Relaxed structures: NaHgF3

In NaHgF3, every Hg atom was replaced by Zn or Cd. Each began in the structure of NaHgF3, and the atoms and the lattice relaxed within its symmetry.

NaHgF3 (R3c), relaxed in PBEsol (GPAW):
{"group": "R3c", "cell": {"a": 5.861, "c": 15.171}, "sites": [["F", "18b", 0.0391, 0.3723, 0.7722], ["Hg", "6a", 0, 0, 0.2134], ["Na", "6a", 0, 0, 0.4992]]}

NaHgF3 (R3c), relaxed in vdW-DF3-opt2 (Quantum ESPRESSO):
{"group": "R3c", "cell": {"a": 5.89, "c": 14.941}, "sites": [["F", "18b", 0.0045, 0.2962, 0.1046], ["Hg", "6a", 0, 0, 0.2168], ["Na", "6a", 0, 0, 0.4987]]}

NaHgF3 (R3c), relaxed in BLYP+U (VASP):
{"group": "R3c", "cell": {"a": 5.979, "c": 15.714}, "sites": [["F", "18b", 0.0028, 0.2981, 0.1054], ["Hg", "6a", 0, 0, 0.2126], ["Na", "6a", 0, 0, 0.0004]]}

NaHgF3 (R3c), relaxed in B3PW91 (VASP):
{"group": "R3c", "cell": {"a": 5.907, "c": 15.378}, "sites": [["F", "18b", 0.0041, 0.2974, 0.8941], ["Hg", "6a", 0, 0, 0.2876], ["Na", "6a", 0, 0, 0.0011]]}

NaHgF3 (R3c), relaxed in LDA (SIESTA) (doubtful: it relaxed to a cell whose proportions differ from the given one's by over 8%):
{"group": "R3c", "cell": {"a": 5.824, "c": 13.476}, "sites": [["F", "18b", 0.0495, 0.3713, 0.5633], ["Hg", "6a", 0, 0, 0.274], ["Na", "6a", 0, 0, 0.0069]]}

NaZnF3 (R3c), relaxed in vdW-DF3-opt2 (Quantum ESPRESSO):
{"group": "R3c", "cell": {"a": 5.506, "c": 13.86}, "sites": [["F", "18b", 0.0741, 0.3445, 0.7801], ["Na", "6a", 0, 0, 0.4829], ["Zn", "6a", 0, 0, 0.2061]]}

NaZnF3 (R3c), relaxed in BLYP+U (VASP):
{"group": "R3c", "cell": {"a": 5.497, "c": 13.89}, "sites": [["F", "18b", 0.0077, 0.4141, 0.5522], ["Na", "6a", 0, 0, 0.0196], ["Zn", "6a", 0, 0, 0.2947]]}

NaZnF3 (R3c), relaxed in r2SCAN (VASP):
{"group": "R3c", "cell": {"a": 5.462, "c": 13.838}, "sites": [["F", "18b", 0.0717, 0.3456, 0.7795], ["Na", "6a", 0, 0, 0.4851], ["Zn", "6a", 0, 0, 0.2056]]}

NaZnF3 (R3c), relaxed in B3PW91 (VASP):
{"group": "R3c", "cell": {"a": 5.527, "c": 14.046}, "sites": [["F", "18b", 0.0758, 0.344, 0.7801], ["Na", "6a", 0, 0, 0.4835], ["Zn", "6a", 0, 0, 0.2053]]}

NaZnF3 (R3c), relaxed in HSE06 (VASP):
{"group": "R3c", "cell": {"a": 5.503, "c": 14.022}, "sites": [["F", "18b", 0.0115, 0.4068, 0.5537], ["Na", "6a", 0, 0, 0.0152], ["Zn", "6a", 0, 0, 0.2946]]}

NaZnF3 (R3c), relaxed in LDA (SIESTA):
{"group": "R3c", "cell": {"a": 5.387, "c": 13.505}, "sites": [["F", "18b", 0.0146, 0.404, 0.554], ["Na", "6a", 0, 0, 0.0158], ["Zn", "6a", 0, 0, 0.2932]]}

NaCdF3 (R3c), relaxed in vdW-DF3-opt2 (Quantum ESPRESSO):
{"group": "R3c", "cell": {"a": 5.765, "c": 15.036}, "sites": [["Cd", "6a", 0, 0, 0.2092], ["F", "18b", 0.0449, 0.3637, 0.7743], ["Na", "6a", 0, 0, 0.4971]]}

NaCdF3 (R3c), relaxed in BLYP+U (VASP):
{"group": "R3c", "cell": {"a": 5.86, "c": 15.544}, "sites": [["Cd", "6a", 0, 0, 0.2078], ["F", "18b", 0.0433, 0.3619, 0.7745], ["Na", "6a", 0, 0, 0.4978]]}

NaCdF3 (R3c), relaxed in r2SCAN (VASP):
{"group": "R3c", "cell": {"a": 5.724, "c": 15.011}, "sites": [["Cd", "6a", 0, 0, 0.2908], ["F", "18b", 0.0096, 0.3008, 0.8929], ["Na", "6a", 0, 0, 0.0014]]}

NaCdF3 (R3c), relaxed in B3PW91 (VASP):
{"group": "R3c", "cell": {"a": 5.8, "c": 15.281}, "sites": [["Cd", "6a", 0, 0, 0.2925], ["F", "18b", 0.02, 0.306, 0.8917], ["Na", "6a", 0, 0, 0.0034]]}

NaCdF3 (R3c), relaxed in LDA (SIESTA):
{"group": "R3c", "cell": {"a": 5.639, "c": 14.43}, "sites": [["Cd", "6a", 0, 0, 0.2123], ["F", "18b", 0.044, 0.3706, 0.7735], ["Na", "6a", 0, 0, 0.4964]]}

NaCdF3 (R3c), held on the lattice of NaHgF3, relaxed in PBEsol (GPAW) (doubtful):
{"group": "R3c", "cell": {"a": 5.864, "c": 15.15}, "sites": [["Cd", "6a", 0, 0, 0.2925], ["F", "18b", 0.0258, 0.3864, 0.5579], ["Na", "6a", 0, 0, 0.0047]]}

NaCdF3 (R3c), held on the lattice of NaHgF3, relaxed in vdW-DF3-opt2 (Quantum ESPRESSO):
{"group": "R3c", "cell": {"a": 5.889, "c": 14.947}, "sites": [["Cd", "6a", 0, 0, 0.2907], ["F", "18b", 0.0209, 0.3053, 0.8917], ["Na", "6a", 0, 0, 0.0051]]}

NaCdF3 (R3c), held on the lattice of NaHgF3, relaxed in BLYP+U (VASP):
{"group": "R3c", "cell": {"a": 5.979, "c": 15.716}, "sites": [["Cd", "6a", 0, 0, 0.293], ["F", "18b", 0.0227, 0.3075, 0.8916], ["Na", "6a", 0, 0, 0.0032]]}

NaCdF3 (R3c), held on the lattice of NaHgF3, relaxed in r2SCAN (VASP):
{"group": "R3c", "cell": {"a": 5.849, "c": 14.835}, "sites": [["Cd", "6a", 0, 0, 0.2096], ["F", "18b", 0.0463, 0.3639, 0.7744], ["Na", "6a", 0, 0, 0.4962]]}

NaCdF3 (R3c), held on the lattice of NaHgF3, relaxed in B3PW91 (VASP):
{"group": "R3c", "cell": {"a": 5.905, "c": 15.399}, "sites": [["Cd", "6a", 0, 0, 0.2068], ["F", "18b", 0.0522, 0.3581, 0.7756], ["Na", "6a", 0, 0, 0.4956]]}

NaCdF3 (R3c), held on the lattice of NaHgF3, relaxed in HSE06 (VASP):
{"group": "R3c", "cell": {"a": 5.872, "c": 15.294}, "sites": [["Cd", "6a", 0, 0, 0.2075], ["F", "18b", 0.0497, 0.3598, 0.7752], ["Na", "6a", 0, 0, 0.4961]]}

NaCdF3 (R3c), held on the lattice of NaHgF3, relaxed in LDA (SIESTA) (doubtful: it relaxed to a cell whose proportions differ from the given one's by over 8%):
{"group": "R3c", "cell": {"a": 5.824, "c": 13.477}, "sites": [["Cd", "6a", 0, 0, 0.2834], ["F", "18b", 0.0099, 0.2975, 0.8927], ["Na", "6a", 0, 0, 0.0094]]}
